Relaxed crystal structures

ZnFeGaO4 (Imma), relaxed in r2SCAN+U:
{"group": "Imma", "cell": {"a": 5.922, "b": 5.934, "c": 8.411}, "sites": [["Zn", "4e", 0, 0.25, 0.6242], ["Fe", "4a", 0, 0, 0], ["Ga", "4c", 0.25, 0.25, 0.25], ["O", "8h", 0, 0.0244, 0.2414], ["O", "8i", 0.2315, 0.25, 0.0135]]}

Fe3Ga3O8 (C2/m), relaxed in r2SCAN+U:
{"group": "C2/m", "cell": {"a": 10.468, "b": 5.848, "c": 5.988, "beta": 126.55}, "sites": [["Ga", "2a", 0, 0, 0], ["Ga", "4i", 0.3673, 0, 0.6222], ["Fe", "2c", 0, 0, 0.5], ["Fe", "4e", 0.25, 0.25, 0], ["O", "8j", 0.9964, 0.2369, 0.7515], ["O", "4i", 0.237, 0, 0.2323], ["O", "4i", 0.2406, 0, 0.7408]]}

Zn2Fe3O6 (C2/m), relaxed in r2SCAN+U:
{"group": "C2/m", "cell": {"a": 5.251, "b": 9.077, "c": 5.212, "beta": 110.67}, "sites": [["Fe", "4g", 0, 0.1725, 0], ["Fe", "2c", 0, 0, 0.5], ["Zn", "4h", 0, 0.6563, 0.5], ["O", "4i", 0.2199, 0, 0.2582], ["O", "8j", 0.2701, 0.3135, 0.2443]]}
